Relaxed structures: Fm-3m TaN(100) on P42/nmc HfO2(101)

7 cells of TaN(100) on 3 of HfO2(101), with [01-3] along [1-1-1]; the film is strained by +4.6% and −5.0% in the plane and +0.5% along its normal. The learned potential PET-MAD placed the film on the substrate, for up to three pairs of terminations. DFT then relaxed up to 6 Å on each side of the interface, with the rest of the substrate held and the rest of the film rigid, and the same atoms of each slab alone.

The interface (42 Hf, 42 N, 84 O and 42 Ta atoms), relaxed in r2SCAN+rVV10:
210
Lattice="3.5642 6.265 0 -7.1284 6.265 0 0 0 46.08" pbc="T T F"
O -5.362 5.683 6.735
O -1.798 5.683 6.735
O 1.766 5.683 6.735
O 0 2.238 6.938
O -3.564 8.503 6.938
O 0 8.503 6.938
Hf -5.352 7.567 7.569
Hf -1.788 7.567 7.569
Hf 1.776 7.567 7.569
Hf -3.552 4.524 7.666
Hf 0.012 4.524 7.666
Hf -3.552 10.789 7.666
O -1.779 3.644 8.25
O 1.786 3.644 8.25
O -1.779 9.909 8.25
O -0.006 0.114 8.495
O -3.57 6.379 8.495
O -0.006 6.379 8.495
O -5.35 7.774 9.637
O -1.786 7.774 9.637
O 1.778 7.774 9.637
O -3.562 4.261 9.899
O 0.002 4.261 9.899
O -3.562 10.527 9.899
Hf 0.001 0.277 10.539
Hf -1.783 3.38 10.495
Hf 1.781 3.38 10.495
Hf -3.563 6.542 10.539
Hf 0.001 6.542 10.539
Hf -1.783 9.645 10.495
O -5.346 5.679 11.122
O -1.782 5.679 11.122
O 1.782 5.679 11.122
O 0 2.149 11.389
O -3.564 8.414 11.389
O 0 8.414 11.389
O -1.782 3.565 12.579
O 1.782 3.565 12.579
O -1.782 9.83 12.579
O 0 0.022 12.864
O -3.564 6.287 12.864
O 0 6.287 12.864
Hf 0 2.3 13.454
Hf -5.346 5.433 13.454
Hf -1.782 5.433 13.454
Hf 1.782 5.433 13.454
Hf -3.564 8.565 13.454
Hf 0 8.565 13.454
O -5.346 7.712 14.045
O -1.782 7.712 14.045
O 1.782 7.712 14.045
O -3.564 4.168 14.329
O 0 4.168 14.329
O -3.564 10.433 14.329
O -5.346 5.593 15.511
O -1.782 5.593 15.511
O 1.782 5.593 15.511
O 0 2.05 15.795
O -3.564 8.315 15.795
O 0 8.315 15.795
Hf -3.564 4.328 16.386
Hf 0 4.328 16.386
Hf -5.346 7.461 16.386
Hf -1.782 7.461 16.386
Hf 1.782 7.461 16.386
Hf -3.564 10.593 16.386
O -1.782 3.474 16.976
O 1.782 3.474 16.976
O -1.782 9.739 16.976
O -3.564 6.196 17.26
O 0 6.196 17.26
O -3.564 12.461 17.26
O -5.346 7.621 18.442
O -1.782 7.621 18.442
O 1.782 7.621 18.442
O -3.564 4.077 18.726
O 0 4.077 18.726
O -3.564 10.342 18.726
Hf 0 0.091 19.317
Hf -1.782 3.223 19.317
Hf 1.782 3.223 19.317
Hf -3.564 6.356 19.317
Hf 0 6.356 19.317
Hf -1.782 9.488 19.317
O -5.346 5.502 19.907
O -1.782 5.502 19.907
O 1.782 5.502 19.907
O 0 1.959 20.192
O -3.564 8.224 20.192
O 0 8.224 20.192
O -1.826 3.394 21.381
O 1.905 3.393 21.364
O -1.656 9.704 21.402
O -0.092 6.102 21.637
O -3.607 12.339 21.656
O -3.522 6.068 21.858
Hf 1.696 5.268 22.238
Hf -0.033 8.41 22.199
Hf -0.144 2.033 22.251
Hf -5.422 5.286 22.317
Hf -3.629 8.352 22.298
Hf -1.749 5.187 22.372
O 1.654 7.466 22.74
O -5.449 7.496 22.771
O 0.057 3.917 23.039
O -1.715 7.708 23.099
O -3.478 10.228 23.148
O -3.264 3.703 23.525
O 1.829 5.459 24.243
O -1.307 5.552 24.339
O -5.212 5.371 24.359
O -3.707 7.986 24.502
O -0.207 1.824 24.557
Hf -0.039 4.025 25.097
Hf -3.766 10.453 25.127
Hf -5.543 7.27 25.167
Hf -2.033 7.241 25.265
Hf -3.741 3.934 25.521
O 1.746 3.121 25.656
Hf 1.749 7.148 25.674
O -0.182 7.961 25.748
O -1.696 3.253 26.048
O -2.114 9.634 25.963
O -3.615 12.294 26.05
O -3.1 5.75 26.104
O 0.643 5.451 26.334
N -5.125 7.032 27.168
N -3.687 3.656 27.82
N 1.784 7.314 27.845
N -2.557 7.854 27.863
Ta -6.874 6.414 28.136
N -4.163 10.666 28.087
Ta -3.36 5.893 28.179
Ta -0.451 7.756 28.225
N 0.448 3.067 28.299
Ta -1.648 3.239 28.252
Ta 0.971 5.153 28.324
N -1.211 5.402 28.287
Ta -4.703 8.574 28.334
Ta -2.162 10.016 28.3
Ta -3.632 3.533 30.145
Ta 1.436 7.122 30.185
Ta -2.732 7.889 30.191
Ta 0.375 2.414 30.277
Ta -5.187 6.112 30.336
Ta -4.162 10.897 30.308
Ta -1.116 5.478 30.358
N -1.551 3.221 30.476
N -3.162 5.728 30.501
N -0.617 7.648 30.489
N -4.667 8.693 30.511
N -2.133 10.25 30.508
N -0.094 0.438 30.551
N 0.909 4.957 30.554
N -3.641 3.633 32.445
N 0.428 2.745 32.474
N -5.186 6.313 32.547
N 1.435 7.207 32.459
N -2.641 8.066 32.469
N -4.138 10.829 32.532
N -1.097 5.456 32.576
Ta -1.608 3.211 32.745
Ta -0.079 0.56 32.799
Ta 0.941 4.987 32.765
Ta -3.143 5.878 32.786
Ta -0.584 7.734 32.771
Ta -4.66 8.616 32.764
Ta -2.122 10.314 32.759
Ta 0.328 2.346 34.76
Ta -1.199 5.032 34.76
Ta -5.272 5.926 34.76
Ta 1.347 6.822 34.76
Ta -2.727 7.716 34.76
Ta -0.181 9.506 34.76
Ta -4.254 10.402 34.76
N -1.715 2.764 34.929
N 0.831 4.554 34.929
N -3.243 5.449 34.929
N 3.377 6.344 34.929
N -0.697 7.239 34.929
N -4.77 8.134 34.929
N -2.224 9.924 34.929
N 0.373 2.52 36.955
N -3.701 3.415 36.955
N -1.155 5.205 36.955
N -5.228 6.1 36.955
N 1.391 6.995 36.955
N -2.682 7.89 36.955
N -4.21 10.575 36.955
Ta -0.137 0.283 37.193
Ta -1.664 2.969 37.193
Ta 0.882 4.758 37.193
Ta -3.192 5.654 37.193
Ta -0.646 7.444 37.193
Ta -4.719 8.338 37.193
Ta -2.173 10.129 37.193
Ta 0.319 2.311 39.111
Ta -1.209 4.996 39.111
Ta -5.282 5.891 39.111
Ta 1.337 6.786 39.111
Ta -2.736 7.681 39.111
Ta -0.19 9.47 39.111
Ta -4.264 10.366 39.111
N -1.713 2.77 39.474
N 0.833 4.56 39.474
N -3.241 5.455 39.474
N 3.379 6.35 39.474
N -0.695 7.245 39.474
N -4.768 8.14 39.474
N -2.222 9.93 39.474

The strained slab of Fm-3m TaN(100) alone (42 N and 42 Ta atoms), relaxed in r2SCAN+rVV10:
84
Lattice="3.5642 6.265 0 -7.1284 6.265 0 0 0 25.6" pbc="T T F"
N 0.382 3.229 6.946
N -5.185 6.84 7.007
N -2.653 8.638 7.026
N -3.664 4.118 7.065
N -1.122 5.997 7.052
N -4.162 11.332 7.062
N 1.384 7.519 7.237
Ta -0.057 1.163 7.415
Ta 0.886 5.366 7.42
Ta -3.134 6.527 7.437
Ta -4.655 9.216 7.412
Ta -2.108 10.989 7.438
Ta -1.6 3.896 7.454
Ta -0.599 8.268 7.467
Ta 0.333 2.938 9.333
Ta -1.189 5.699 9.335
Ta -5.276 6.577 9.325
Ta -2.71 8.352 9.329
Ta -4.245 11.015 9.317
Ta -3.732 3.829 9.377
Ta 1.424 7.74 9.421
N 0.911 5.491 9.529
N -0.177 0.755 9.584
N -3.222 6.174 9.623
N -0.673 7.909 9.616
N -4.74 8.851 9.619
N -2.194 10.647 9.611
N -1.643 3.605 9.66
N 0.369 3.099 11.574
N -3.706 4.002 11.607
N -1.146 5.837 11.587
N -5.221 6.709 11.585
N 1.398 7.616 11.627
N -2.686 8.497 11.592
N -4.217 11.174 11.587
Ta -0.129 0.894 11.867
Ta -1.647 3.656 11.891
Ta 0.886 5.4 11.856
Ta -3.186 6.278 11.865
Ta -0.654 8.058 11.869
Ta -4.713 8.974 11.873
Ta -2.174 10.781 11.868
Ta 0.275 2.735 13.856
Ta -3.799 3.63 13.856
Ta -1.253 5.42 13.856
Ta -5.326 6.315 13.856
Ta 1.293 7.21 13.856
Ta -2.781 8.105 13.856
Ta -4.308 10.79 13.856
N -0.241 0.467 14.024
N -1.769 3.152 14.024
N 0.777 4.942 14.024
N -3.296 5.837 14.024
N -0.75 7.627 14.024
N -4.824 8.522 14.024
N -2.278 10.312 14.024
N 0.319 2.909 16.05
N -3.754 3.804 16.05
N -1.209 5.594 16.05
N -5.282 6.489 16.05
N 1.337 7.384 16.05
N -2.736 8.279 16.05
N -4.264 10.964 16.05
Ta -0.19 0.672 16.288
Ta -1.718 3.357 16.288
Ta 0.828 5.147 16.288
Ta -3.245 6.042 16.288
Ta -0.7 7.832 16.288
Ta -4.773 8.727 16.288
Ta -2.227 10.517 16.288
Ta 0.265 2.699 18.206
Ta -3.808 3.594 18.206
Ta -1.263 5.384 18.206
Ta -5.336 6.279 18.206
Ta 1.283 7.174 18.206
Ta -2.79 8.069 18.206
Ta -4.318 10.754 18.206
N -0.239 0.473 18.57
N -1.767 3.158 18.57
N 0.779 4.948 18.57
N -3.295 5.843 18.57
N -0.749 7.633 18.57
N -4.822 8.528 18.57
N -2.276 10.318 18.57
